Relaxed surfaces of Co2Ni7 (P-31m)

Miller indices refer to the conventional cell with roughly a = 4.3 Å, c = 6.1 Å. A slab's termination, or an adsorbate's site, needn't be the most stable one. Unless it was free, the lattice is the bulk crystal's, which may come from another functional.

A (0001) slab (4 Co and 14 Ni atoms, net moment 16.6 μB), relaxed in RPBE:
18
Lattice="4.3477 0 0 -2.1738 3.7652 0 0 0 24.2697" pbc="T T F"
Ni 2.888 0 7.034
Ni 0.73 1.264 7.034
Ni -1.444 2.501 7.034
Co 2.174 1.255 9.042
Co 0 2.51 9.042
Ni 0 0 9.073
Ni 1.461 0 11.098
Ni -0.731 1.265 11.098
Ni 1.443 2.5 11.098
Ni 2.887 0 13.172
Ni 0.731 1.265 13.172
Ni -1.443 2.5 13.172
Ni 0 0 15.197
Co 2.174 1.255 15.228
Co 0 2.51 15.228
Ni 1.459 0 17.235
Ni -0.73 1.264 17.235
Ni 1.444 2.501 17.235

A (0001) slab with H added as an adsorbate (12 Co, 1 H and 42 Ni atoms, net moment 50 μB), relaxed in RPBE with the first 27 atoms held:
55
Lattice="0 7.5304 0 -6.5215 3.7652 0 0 0 24.2697" pbc="T T F"
Ni -1.444 2.501 5.784
Ni -3.633 3.765 5.784
Ni -5.792 5.029 5.784
Ni -1.444 5.029 5.784
Ni -3.618 6.267 5.784
Ni -5.807 7.53 5.784
Ni -1.459 7.53 5.784
Ni -3.618 8.794 5.784
Ni -5.792 10.032 5.784
Ni 0 0 7.823
Co -2.174 1.255 7.792
Co -4.348 2.51 7.792
Co 0 2.51 7.792
Ni -2.174 3.765 7.823
Co -4.348 5.02 7.792
Co 0 5.02 7.792
Co -2.174 6.275 7.792
Ni -4.348 7.53 7.823
Ni -0.731 1.265 9.848
Ni -2.904 2.5 9.848
Ni -5.06 3.765 9.848
Ni -0.713 3.765 9.848
Ni -2.904 5.031 9.848
Ni -5.078 6.265 9.848
Ni -0.731 6.265 9.848
Ni -2.887 7.53 9.848
Ni -5.078 8.796 9.848
Ni -1.443 2.5 11.925
Ni -3.635 3.766 11.922
Ni -5.791 5.031 11.922
Ni -1.443 5.032 11.922
Ni -3.617 6.265 11.922
Ni -5.81 7.53 11.922
Ni -1.461 7.53 11.925
Ni -3.617 8.796 11.925
Ni -5.79 10.029 11.922
Ni 0 0.004 13.949
Ni -2.177 3.763 13.949
Ni -4.344 7.529 13.949
Co -2.174 1.255 13.968
Co -4.346 2.511 13.977
Co 0 2.508 13.977
Co -4.348 5.02 13.973
Co 0 5.02 13.98
Co -2.175 6.277 13.977
Ni -0.729 1.256 16.02
Ni -2.897 2.506 16.02
Ni -5.057 3.766 15.975
Ni -0.708 3.775 15.979
Ni -2.907 5.033 15.975
Ni -5.079 6.262 15.975
Ni -0.724 6.255 15.979
Ni -2.896 7.534 16.02
Ni -5.09 8.795 15.979
H -2.174 1.255 16.956

A (0001) slab with H added as an adsorbate (12 Co, 1 H and 42 Ni atoms, net moment 50 μB), relaxed in RPBE with the first 27 atoms held:
55
Lattice="0 7.5304 0 -6.5215 3.7652 0 0 0 24.2697" pbc="T T F"
Ni -1.444 2.501 5.784
Ni -3.633 3.765 5.784
Ni -5.792 5.029 5.784
Ni -1.444 5.029 5.784
Ni -3.618 6.267 5.784
Ni -5.807 7.53 5.784
Ni -1.459 7.53 5.784
Ni -3.618 8.794 5.784
Ni -5.792 10.032 5.784
Ni 0 0 7.823
Co -2.174 1.255 7.792
Co -4.348 2.51 7.792
Co 0 2.51 7.792
Ni -2.174 3.765 7.823
Co -4.348 5.02 7.792
Co 0 5.02 7.792
Co -2.174 6.275 7.792
Ni -4.348 7.53 7.823
Ni -0.731 1.265 9.848
Ni -2.904 2.5 9.848
Ni -5.06 3.765 9.848
Ni -0.713 3.765 9.848
Ni -2.904 5.031 9.848
Ni -5.078 6.265 9.848
Ni -0.731 6.265 9.848
Ni -2.887 7.53 9.848
Ni -5.078 8.796 9.848
Ni -1.443 2.498 11.922
Ni -3.636 3.764 11.922
Ni -5.791 5.031 11.922
Ni -1.443 5.031 11.92
Ni -3.618 6.266 11.924
Ni -5.808 7.53 11.924
Ni -1.462 7.53 11.921
Ni -3.617 8.795 11.923
Ni -5.79 10.029 11.921
Ni -2.175 3.763 13.941
Ni -0.001 7.529 13.939
Co -2.17 1.253 13.981
Co -4.352 2.512 13.981
Co -0.004 2.507 13.971
Co -4.348 5.015 13.971
Co 0.001 5.021 13.974
Co -2.173 6.276 13.974
Ni -4.353 7.521 13.959
Ni -0.732 1.263 16.017
Ni -2.904 2.5 15.974
Ni -5.062 3.763 16.017
Ni -0.72 3.775 15.976
Ni -2.892 5.029 15.976
Ni -5.071 6.277 16.014
Ni -0.735 6.258 15.979
Ni -2.886 7.532 15.978
Ni -5.077 8.797 15.978
H -5.786 5.04 16.94

A (0001) slab with H added as an adsorbate (12 Co, 1 H and 42 Ni atoms, net moment 49.9 μB), relaxed in RPBE with the first 27 atoms held:
55
Lattice="0 7.5304 0 -6.5215 3.7652 0 0 0 24.2697" pbc="T T F"
Ni -1.444 2.501 5.784
Ni -3.633 3.765 5.784
Ni -5.792 5.029 5.784
Ni -1.444 5.029 5.784
Ni -3.618 6.267 5.784
Ni -5.807 7.53 5.784
Ni -1.459 7.53 5.784
Ni -3.618 8.794 5.784
Ni -5.792 10.032 5.784
Ni 0 0 7.823
Co -2.174 1.255 7.792
Co -4.348 2.51 7.792
Co 0 2.51 7.792
Ni -2.174 3.765 7.823
Co -4.348 5.02 7.792
Co 0 5.02 7.792
Co -2.174 6.275 7.792
Ni -4.348 7.53 7.823
Ni -0.731 1.265 9.848
Ni -2.904 2.5 9.848
Ni -5.06 3.765 9.848
Ni -0.713 3.765 9.848
Ni -2.904 5.031 9.848
Ni -5.078 6.265 9.848
Ni -0.731 6.265 9.848
Ni -2.887 7.53 9.848
Ni -5.078 8.796 9.848
Ni -1.443 2.499 11.921
Ni -3.636 3.765 11.921
Ni -5.79 5.032 11.924
Ni -1.443 5.031 11.921
Ni -3.617 6.265 11.925
Ni -5.808 7.53 11.925
Ni -1.462 7.53 11.924
Ni -3.617 8.795 11.925
Ni -5.79 10.029 11.924
Ni 0 0 13.934
Ni -2.174 3.765 13.94
Co -2.168 1.257 13.978
Co -4.349 2.516 13.978
Co -0.004 2.506 13.978
Co -4.349 5.014 13.978
Co -0.004 5.025 13.978
Co -2.168 6.274 13.978
Ni -4.348 7.53 13.953
Ni -0.73 1.264 16.022
Ni -2.902 2.505 15.974
Ni -5.062 3.765 16.022
Ni -0.718 3.765 15.974
Ni -2.902 5.026 15.974
Ni -5.071 6.278 15.98
Ni -0.73 6.266 16.022
Ni -2.902 7.53 15.98
Ni -5.071 8.782 15.98
H 0 0 16.93

A (0001) slab with S added as an adsorbate (12 Co, 42 Ni and 1 S atoms, net moment 50 μB), relaxed in RPBE with the first 27 atoms held:
55
Lattice="0 7.5304 0 -6.5215 3.7652 0 0 0 24.2697" pbc="T T F"
Ni -1.444 2.501 5.784
Ni -3.633 3.765 5.784
Ni -5.792 5.029 5.784
Ni -1.444 5.029 5.784
Ni -3.618 6.267 5.784
Ni -5.807 7.53 5.784
Ni -1.459 7.53 5.784
Ni -3.618 8.794 5.784
Ni -5.792 10.032 5.784
Ni 0 0 7.823
Co -2.174 1.255 7.792
Co -4.348 2.51 7.792
Co 0 2.51 7.792
Ni -2.174 3.765 7.823
Co -4.348 5.02 7.792
Co 0 5.02 7.792
Co -2.174 6.275 7.792
Ni -4.348 7.53 7.823
Ni -0.731 1.265 9.848
Ni -2.904 2.5 9.848
Ni -5.06 3.765 9.848
Ni -0.713 3.765 9.848
Ni -2.904 5.031 9.848
Ni -5.078 6.265 9.848
Ni -0.731 6.265 9.848
Ni -2.887 7.53 9.848
Ni -5.078 8.796 9.848
Ni -1.445 2.502 11.924
Ni -3.637 3.765 11.927
Ni -5.793 5.03 11.929
Ni -1.445 5.029 11.924
Ni -3.618 6.263 11.924
Ni -5.811 7.53 11.921
Ni -1.46 7.53 11.914
Ni -3.618 8.797 11.924
Ni -5.793 10.031 11.929
Ni -4.35 7.53 13.944
Co -2.173 1.254 13.965
Co -4.339 2.513 13.974
Co -0.005 2.513 13.979
Ni -6.511 3.765 13.961
Ni -2.181 3.765 13.953
Co -4.339 5.018 13.974
Co -0.005 5.018 13.979
Co -2.173 6.276 13.965
Ni -0.742 1.259 15.968
Ni -2.893 2.47 16.045
Ni -5.12 3.765 16.045
Ni -0.703 3.765 15.989
Ni -2.893 5.06 16.045
Ni -5.097 6.29 15.979
Ni -0.742 6.271 15.968
Ni -2.892 7.53 15.96
Ni -5.097 8.771 15.979
S -3.632 3.765 17.629

A (0001) slab with S added as an adsorbate (12 Co, 42 Ni and 1 S atoms, net moment 50.1 μB), relaxed in RPBE with the first 27 atoms held:
55
Lattice="0 7.5304 0 -6.5215 3.7652 0 0 0 24.2697" pbc="T T F"
Ni -1.444 2.501 5.784
Ni -3.633 3.765 5.784
Ni -5.792 5.029 5.784
Ni -1.444 5.029 5.784
Ni -3.618 6.267 5.784
Ni -5.807 7.53 5.784
Ni -1.459 7.53 5.784
Ni -3.618 8.794 5.784
Ni -5.792 10.032 5.784
Ni 0 0 7.823
Co -2.174 1.255 7.792
Co -4.348 2.51 7.792
Co 0 2.51 7.792
Ni -2.174 3.765 7.823
Co -4.348 5.02 7.792
Co 0 5.02 7.792
Co -2.174 6.275 7.792
Ni -4.348 7.53 7.823
Ni -0.731 1.265 9.848
Ni -2.904 2.5 9.848
Ni -5.06 3.765 9.848
Ni -0.713 3.765 9.848
Ni -2.904 5.031 9.848
Ni -5.078 6.265 9.848
Ni -0.731 6.265 9.848
Ni -2.887 7.53 9.848
Ni -5.078 8.796 9.848
Ni -1.443 2.503 11.925
Ni -3.634 3.765 11.922
Ni -5.791 5.03 11.922
Ni -1.441 5.031 11.923
Ni -3.617 6.266 11.922
Ni -5.811 7.532 11.923
Ni -1.458 7.529 11.925
Ni -3.62 8.794 11.925
Ni -5.791 10.028 11.923
Ni 0 0.011 13.955
Co -2.174 1.255 13.951
Co -0.006 2.507 13.974
Ni -2.183 3.759 13.955
Co -4.348 5.02 13.966
Co 0 5.02 13.985
Co -2.173 6.282 13.974
Ni -4.338 7.525 13.955
Co -4.342 10.037 13.974
Ni -0.686 1.236 16.05
Ni -2.902 2.553 16.05
Ni -5.054 3.767 15.971
Ni -0.705 3.781 15.975
Ni -2.909 5.035 15.971
Ni -0.721 6.25 15.975
Ni -5.08 6.259 15.971
Ni -2.934 7.506 16.05
Ni -5.096 8.795 15.975
S -2.174 1.255 17.632

A (0001) slab with S added as an adsorbate (12 Co, 42 Ni and 1 S atoms, net moment 50.1 μB), relaxed in RPBE with the first 27 atoms held:
55
Lattice="0 7.5304 0 -6.5215 3.7652 0 0 0 24.2697" pbc="T T F"
Ni -1.444 2.501 5.784
Ni -3.633 3.765 5.784
Ni -5.792 5.029 5.784
Ni -1.444 5.029 5.784
Ni -3.618 6.267 5.784
Ni -5.807 7.53 5.784
Ni -1.459 7.53 5.784
Ni -3.618 8.794 5.784
Ni -5.792 10.032 5.784
Ni 0 0 7.823
Co -2.174 1.255 7.792
Co -4.348 2.51 7.792
Co 0 2.51 7.792
Ni -2.174 3.765 7.823
Co -4.348 5.02 7.792
Co 0 5.02 7.792
Co -2.174 6.275 7.792
Ni -4.348 7.53 7.823
Ni -0.731 1.265 9.848
Ni -2.904 2.5 9.848
Ni -5.06 3.765 9.848
Ni -0.713 3.765 9.848
Ni -2.904 5.031 9.848
Ni -5.078 6.265 9.848
Ni -0.731 6.265 9.848
Ni -2.887 7.53 9.848
Ni -5.078 8.796 9.848
Ni -1.442 2.498 11.918
Ni -3.637 3.765 11.918
Ni -5.791 5.031 11.927
Ni -1.442 5.032 11.918
Ni -3.619 6.268 11.924
Ni -5.806 7.53 11.924
Ni -1.462 7.53 11.927
Ni -3.619 8.793 11.924
Ni -5.791 10.03 11.927
Ni 0 0 13.949
Ni -2.174 3.765 13.927
Co -2.164 1.255 13.977
Co -4.353 2.519 13.977
Co -0.005 2.501 13.977
Co -4.353 5.011 13.977
Co -0.005 5.029 13.977
Co -2.164 6.275 13.977
Ni -4.348 7.53 13.961
Ni -2.9 2.507 15.962
Ni -0.721 3.765 15.962
Ni -2.9 5.023 15.962
Ni -5.067 6.285 15.976
Ni -2.909 7.53 15.976
Ni -5.067 8.776 15.976
Ni -0.752 1.303 16.056
Ni -5.017 3.765 16.056
Ni -0.752 6.228 16.056
S 0 0 17.621
